Relaxed structures from a DFT study of the Pd adatom on Pd/Si-terminated Fe2P-type Pd2Si(10-10)

They can include metastable forms and reference structures, such as a clean host or a free molecule. Learned potentials proposed many of the starting structures, and made any amorphous part.

The clean face (10 Pd and 5 Si atoms), relaxed in r2SCAN with the first 6 atoms held:
15
Lattice="3.5012 0 0 0 6.4714 0 0 0 23" pbc="T T F"
Pd 1.751 4.509 6.5
Si 0 0 6.838
Pd 0 2.379 7.222
Pd 1.751 0.689 8.706
Si 1.751 3.236 8.706
Pd 0 4.949 8.706
Pd 0 2.372 10.204
Si 0 6.451 10.551
Pd 1.751 4.483 10.898
Pd 1.751 1.177 12.069
Si 0 3.114 12.489
Pd 0 5.56 12.808
Pd 1.751 3.786 13.976
Si 1.751 6.322 14.232
Pd 0 1.491 14.342

A slab (60 Pd and 30 Si atoms), relaxed in r2SCAN with the first 36 atoms held:
90
Lattice="10.5036 -6.4714 0 10.5036 6.4714 0 0 0 23" pbc="T T F"
Pd 5.252 -1.962 6.5
Pd 8.753 -1.962 6.5
Pd 12.254 -1.962 6.5
Pd 15.755 -1.962 6.5
Pd 8.753 4.509 6.5
Pd 12.254 4.509 6.5
Si 0 0 6.838
Si 3.501 0 6.838
Si 7.002 0 6.838
Si 10.504 0 6.838
Si 14.005 0 6.838
Si 17.506 0 6.838
Pd 7.002 -4.092 7.222
Pd 10.504 -4.092 7.222
Pd 14.005 -4.092 7.222
Pd 7.002 2.379 7.222
Pd 10.504 2.379 7.222
Pd 14.005 2.379 7.222
Si 5.252 -3.236 8.706
Si 8.753 -3.236 8.706
Si 12.254 -3.236 8.706
Pd 3.501 -1.523 8.706
Pd 7.002 -1.523 8.706
Pd 10.504 -1.523 8.706
Pd 14.005 -1.523 8.706
Pd 17.506 -1.523 8.706
Pd 1.751 0.689 8.706
Pd 5.252 0.689 8.706
Pd 8.753 0.689 8.706
Pd 12.254 0.689 8.706
Pd 15.755 0.689 8.706
Pd 19.257 0.689 8.706
Si 5.252 3.236 8.706
Si 8.753 3.236 8.706
Si 12.254 3.236 8.706
Pd 10.504 4.949 8.706
Pd 7.002 -4.103 10.207
Pd 10.504 -4.103 10.207
Pd 14.005 -4.103 10.207
Pd 7.002 2.368 10.207
Pd 10.504 2.368 10.207
Pd 14.005 2.368 10.207
Si 3.501 -0.026 10.552
Si 7.002 -0.026 10.552
Si 10.504 -0.026 10.552
Si 14.005 -0.026 10.552
Si 17.506 -0.026 10.552
Si 10.504 6.445 10.552
Pd 5.252 -1.995 10.897
Pd 8.753 -1.995 10.897
Pd 12.254 -1.995 10.897
Pd 15.755 -1.995 10.897
Pd 8.753 4.476 10.897
Pd 12.254 4.476 10.897
Pd 8.753 -5.311 12.068
Pd 12.254 -5.311 12.068
Pd 5.252 1.16 12.068
Pd 8.753 1.16 12.068
Pd 12.254 1.16 12.068
Pd 15.755 1.16 12.068
Si 7.002 -3.373 12.496
Si 10.504 -3.373 12.496
Si 14.005 -3.373 12.496
Si 7.002 3.098 12.496
Si 10.504 3.098 12.496
Si 14.005 3.098 12.496
Pd 3.501 -0.929 12.812
Pd 7.002 -0.929 12.812
Pd 10.504 -0.929 12.812
Pd 14.005 -0.929 12.812
Pd 17.506 -0.929 12.812
Pd 10.504 5.543 12.812
Pd 5.252 -2.703 13.98
Pd 8.753 -2.703 13.98
Pd 12.254 -2.703 13.98
Pd 15.755 -2.703 13.98
Pd 8.753 3.769 13.98
Pd 12.254 3.769 13.98
Si 1.751 -0.168 14.242
Si 5.252 -0.168 14.242
Si 8.753 -0.168 14.242
Si 12.254 -0.168 14.242
Si 15.755 -0.168 14.242
Si 19.257 -0.168 14.242
Pd 10.504 -5 14.344
Pd 3.501 1.472 14.344
Pd 7.002 1.472 14.344
Pd 10.504 1.472 14.344
Pd 14.005 1.472 14.344
Pd 17.506 1.472 14.344

A slab (61 Pd and 30 Si atoms), relaxed in r2SCAN with the first 36 atoms held:
91
Lattice="10.5036 -6.4714 0 10.5036 6.4714 0 0 0 23" pbc="T T F"
Pd 5.252 -1.962 6.5
Pd 8.753 -1.962 6.5
Pd 12.254 -1.962 6.5
Pd 15.755 -1.962 6.5
Pd 8.753 4.509 6.5
Pd 12.254 4.509 6.5
Si 0 0 6.838
Si 3.501 0 6.838
Si 7.002 0 6.838
Si 10.504 0 6.838
Si 14.005 0 6.838
Si 17.506 0 6.838
Pd 7.002 -4.092 7.222
Pd 10.504 -4.092 7.222
Pd 14.005 -4.092 7.222
Pd 7.002 2.379 7.222
Pd 10.504 2.379 7.222
Pd 14.005 2.379 7.222
Si 5.252 -3.236 8.706
Si 8.753 -3.236 8.706
Si 12.254 -3.236 8.706
Pd 3.501 -1.523 8.706
Pd 7.002 -1.523 8.706
Pd 10.504 -1.523 8.706
Pd 14.005 -1.523 8.706
Pd 17.506 -1.523 8.706
Pd 1.751 0.689 8.706
Pd 5.252 0.689 8.706
Pd 8.753 0.689 8.706
Pd 12.254 0.689 8.706
Pd 15.755 0.689 8.706
Pd 19.257 0.689 8.706
Si 5.252 3.236 8.706
Si 8.753 3.236 8.706
Si 12.254 3.236 8.706
Pd 10.504 4.949 8.706
Pd 6.992 -4.11 10.201
Pd 10.504 -4.109 10.187
Pd 14.015 -4.11 10.201
Pd 7.001 2.377 10.21
Pd 10.504 2.373 10.213
Pd 14.006 2.376 10.21
Si 3.508 -0.026 10.549
Si 10.504 -0.01 10.529
Si 17.5 -0.026 10.548
Si 7.022 -0.026 10.566
Si 13.984 -0.027 10.567
Si 10.503 6.443 10.553
Pd 5.274 -1.982 10.908
Pd 8.732 -2.023 10.899
Pd 12.277 -2.023 10.899
Pd 15.732 -1.982 10.909
Pd 8.759 4.487 10.899
Pd 12.248 4.488 10.899
Pd 8.751 -5.299 12.064
Pd 12.256 -5.302 12.063
Pd 5.265 1.155 12.063
Pd 8.747 1.188 12.087
Pd 12.261 1.192 12.09
Pd 15.742 1.152 12.06
Si 6.982 -3.363 12.486
Si 10.504 -3.383 12.457
Si 14.024 -3.363 12.486
Si 7.018 3.104 12.503
Si 10.502 3.133 12.497
Si 13.994 3.104 12.503
Pd 10.504 -0.906 12.726
Pd 3.503 -0.914 12.806
Pd 7.037 -0.918 12.849
Pd 17.505 -0.915 12.805
Pd 10.503 5.567 12.823
Pd 13.969 -0.918 12.851
Pd 8.777 -2.745 13.945
Pd 12.229 -2.745 13.945
Pd 5.243 -2.689 13.98
Pd 15.765 -2.692 13.977
Pd 8.744 3.809 13.997
Pd 12.263 3.805 13.993
Si 5.26 -0.158 14.235
Si 15.749 -0.162 14.235
Si 1.759 -0.141 14.246
Si 19.247 -0.137 14.245
Si 8.782 -0.14 14.295
Si 12.225 -0.135 14.294
Pd 3.525 1.483 14.339
Pd 17.479 1.484 14.339
Pd 10.5 1.558 14.338
Pd 10.505 -4.987 14.363
Pd 7.006 1.485 14.359
Pd 14.007 1.485 14.359
Pd 10.505 -1.118 15.543

A slab (61 Pd and 30 Si atoms), relaxed in r2SCAN with the first 36 atoms held:
91
Lattice="10.5036 -6.4714 0 10.5036 6.4714 0 0 0 23" pbc="T T F"
Pd 5.252 -1.962 6.5
Pd 8.753 -1.962 6.5
Pd 12.254 -1.962 6.5
Pd 15.755 -1.962 6.5
Pd 8.753 4.509 6.5
Pd 12.254 4.509 6.5
Si 0 0 6.838
Si 3.501 0 6.838
Si 7.002 0 6.838
Si 10.504 0 6.838
Si 14.005 0 6.838
Si 17.506 0 6.838
Pd 7.002 -4.092 7.222
Pd 10.504 -4.092 7.222
Pd 14.005 -4.092 7.222
Pd 7.002 2.379 7.222
Pd 10.504 2.379 7.222
Pd 14.005 2.379 7.222
Si 5.252 -3.236 8.706
Si 8.753 -3.236 8.706
Si 12.254 -3.236 8.706
Pd 3.501 -1.523 8.706
Pd 7.002 -1.523 8.706
Pd 10.504 -1.523 8.706
Pd 14.005 -1.523 8.706
Pd 17.506 -1.523 8.706
Pd 1.751 0.689 8.706
Pd 5.252 0.689 8.706
Pd 8.753 0.689 8.706
Pd 12.254 0.689 8.706
Pd 15.755 0.689 8.706
Pd 19.257 0.689 8.706
Si 5.252 3.236 8.706
Si 8.753 3.236 8.706
Si 12.254 3.236 8.706
Pd 10.504 4.949 8.706
Pd 6.988 -4.083 10.214
Pd 10.525 -4.113 10.196
Pd 13.983 -4.113 10.196
Pd 7.017 2.389 10.214
Pd 10.486 2.355 10.193
Pd 14.023 2.355 10.193
Si 7.015 -0.014 10.538
Si 17.493 -0.014 10.538
Si 0.121 -0.051 10.602
Si 3.38 -0.051 10.602
Si 10.472 -0.036 10.562
Si 14.036 -0.036 10.562
Pd 8.767 -2.027 10.904
Pd 12.254 -1.969 10.917
Pd 15.742 -2.028 10.904
Pd 5.191 -1.935 10.898
Pd 12.254 4.415 10.884
Pd 8.814 4.536 10.898
Pd 5.212 1.044 11.969
Pd 19.296 1.044 11.97
Pd 12.254 1.09 12.007
Pd 12.254 -5.233 12.132
Pd 8.739 1.186 12.079
Pd 15.769 1.186 12.079
Si 7.073 -3.376 12.503
Si 10.406 -3.35 12.464
Si 14.102 -3.35 12.464
Si 6.932 3.096 12.503
Si 10.483 3.12 12.457
Si 14.025 3.12 12.457
Pd 7.001 -0.933 12.787
Pd 10.485 -0.928 12.839
Pd 14.024 -0.928 12.839
Pd 17.507 -0.933 12.787
Pd 3.374 -0.936 12.861
Pd 10.631 5.535 12.861
Pd 5.262 -2.741 13.943
Pd 12.254 3.549 13.915
Pd 8.743 3.731 13.943
Pd 12.255 -2.748 13.962
Pd 8.711 -2.603 14.071
Pd 15.797 -2.603 14.071
Si 5.162 -0.279 14.21
Si 19.347 -0.279 14.21
Si 8.687 -0.108 14.236
Si 12.254 -0.13 14.217
Si 15.822 -0.108 14.236
Pd 6.869 1.465 14.301
Pd 10.466 1.451 14.338
Pd 14.042 1.451 14.338
Pd 17.639 1.465 14.302
Pd 10.256 -4.841 14.358
Pd 3.749 1.63 14.358
Pd 1.75 -0.285 14.946
Si 12.254 -4.571 15.502

A slab (61 Pd and 30 Si atoms), relaxed in r2SCAN with the first 36 atoms held:
91
Lattice="10.5036 -6.4714 0 10.5036 6.4714 0 0 0 23" pbc="T T F"
Pd 5.252 -1.962 6.5
Pd 8.753 -1.962 6.5
Pd 12.254 -1.962 6.5
Pd 15.755 -1.962 6.5
Pd 8.753 4.509 6.5
Pd 12.254 4.509 6.5
Si 0 0 6.838
Si 3.501 0 6.838
Si 7.002 0 6.838
Si 10.504 0 6.838
Si 14.005 0 6.838
Si 17.506 0 6.838
Pd 7.002 -4.092 7.222
Pd 10.504 -4.092 7.222
Pd 14.005 -4.092 7.222
Pd 7.002 2.379 7.222
Pd 10.504 2.379 7.222
Pd 14.005 2.379 7.222
Si 5.252 -3.236 8.706
Si 8.753 -3.236 8.706
Si 12.254 -3.236 8.706
Pd 3.501 -1.523 8.706
Pd 7.002 -1.523 8.706
Pd 10.504 -1.523 8.706
Pd 14.005 -1.523 8.706
Pd 17.506 -1.523 8.706
Pd 1.751 0.689 8.706
Pd 5.252 0.689 8.706
Pd 8.753 0.689 8.706
Pd 12.254 0.689 8.706
Pd 15.755 0.689 8.706
Pd 19.257 0.689 8.706
Si 5.252 3.236 8.706
Si 8.753 3.236 8.706
Si 12.254 3.236 8.706
Pd 10.504 4.949 8.706
Pd 6.979 -4.089 10.216
Pd 10.522 -4.107 10.208
Pd 13.986 -4.107 10.208
Pd 7.026 2.382 10.216
Pd 10.487 2.369 10.215
Pd 14.022 2.369 10.215
Si 7.05 -0.022 10.545
Si 17.458 -0.022 10.545
Si 0.066 -0.041 10.566
Si 3.436 -0.041 10.566
Si 10.467 -0.028 10.557
Si 14.042 -0.029 10.557
Pd 8.764 -2.04 10.896
Pd 12.254 -1.966 10.911
Pd 15.745 -2.04 10.896
Pd 5.226 -1.909 10.891
Pd 12.254 4.427 10.892
Pd 8.779 4.563 10.891
Pd 5.253 1.04 11.962
Pd 19.256 1.039 11.962
Pd 12.254 1.073 12.009
Pd 12.254 -5.26 12.11
Pd 8.763 1.216 12.109
Pd 15.746 1.216 12.109
Si 7.115 -3.378 12.508
Si 10.409 -3.362 12.497
Si 14.1 -3.362 12.497
Si 6.89 3.093 12.508
Si 10.611 3.096 12.513
Si 13.897 3.096 12.513
Pd 3.411 -0.935 12.849
Pd 7.058 -0.934 12.802
Pd 10.469 -0.939 12.821
Pd 14.039 -0.939 12.821
Pd 17.451 -0.934 12.801
Pd 10.594 5.537 12.849
Pd 5.255 -2.751 13.874
Pd 8.75 3.72 13.874
Pd 12.254 -2.777 13.963
Pd 8.739 -2.615 14.11
Pd 15.77 -2.615 14.11
Pd 12.255 3.782 14.119
Si 5.248 -0.276 14.19
Si 12.254 -0.278 14.243
Si 19.26 -0.276 14.19
Pd 10.285 -4.947 14.289
Si 8.747 -0.065 14.253
Si 15.761 -0.065 14.253
Si 1.751 -0.023 14.346
Pd 3.72 1.524 14.289
Pd 6.89 1.472 14.323
Pd 10.599 1.457 14.344
Pd 13.909 1.456 14.344
Pd 17.618 1.472 14.322
Pd 12.254 -5.041 16.071
